Computed properties of Zn3Ga3SbAs2S3 (Cm)

Zn3Ga3SbAs2S3 was built from ZnGaAsS (R3m; itself a constructed crystal) by replacing 33.3% of the As by Sb in an ordered pattern.

The geometry is from r2SCAN (our DFT code, 500 eV cutoff) under symmetry constraints. Single-point runs followed with the hybrid HSE06 (VASP). Values from PBEsol (our DFT code) follow a separate relaxation.

Computing times, on virtual CPUs of a shared AMD EPYC server
Method | k-points | One run
r2SCAN (our DFT code) | 4×4×4 | 2 min on 1 CPU
PBEsol (our DFT code) | 4×4×4 | 52 s on 1 CPU
SCAN+rVV10 (VASP) | 4×4×4 | not given
r2SCAN+D3(BJ)-ATM (our DFT code) | 4×4×4 | 71 s on 1 CPU
M08-SO (VASP) | 2×3×3 | not given
HSE06 (VASP) | 2×3×3 | not given
One run is the wall time to compute the 12-atom cell from scratch, at fixed geometry with those k-points, plus any analysis of its bands, orbitals and charges, which differs between methods.

Spin-orbit coupling is left out of the properties listed below, though the crystal holds Sb. The formation energy's elemental references include the S8 molecule.

data_Zn3Ga3SbAs2S3
_symmetry_space_group_name_H-M 'Cm'
_symmetry_Int_Tables_number 8
_cell_length_a 6.906
_cell_length_b 11.967
_cell_length_c 6.863
_cell_angle_alpha 90
_cell_angle_beta 109.55
_cell_angle_gamma 90
loop_
_atom_site_label
_atom_site_fract_x
_atom_site_fract_y
_atom_site_fract_z
S1 0.374 0 0.123
S2 0.3749 0.3303 0.1238
Zn1 0.0051 0 0.0189
Zn2 0.4995 0.1663 0.9976
Ga1 0.4811 0 0.4856
Ga2 0.003 0.1756 0.4872
Sb1 0.8745 0 0.6219
As1 0.3725 0.1658 0.6182

Method | Band gap (eV) | Formation energy (eV/atom) | Volume per atom (Å³) | Bulk modulus (GPa)
r2SCAN | 1.07 | −0.619 | 22.27 | n/a
HSE06 | 1.50 | n/a | n/a | n/a
PBEsol | 0.51 | −0.472 | 21.98 | 67

In r2SCAN the gap is direct in this ordered cell; the valence edge is mainly As p and Sb p; the conduction edge is mainly Zn s and S s. M08-SO typically makes a semiconductor's gap 1.7 eV too wide. The hybrid M08-SO in the program VASP disagrees on the band gap, giving 2.96 eV.

At 0 K, r2SCAN finds no imaginary vibration at the zone centre. Its r2SCAN energy of mixing from ZnGaAsS and ZnGaSbS in the R3m structure is +3 meV/atom.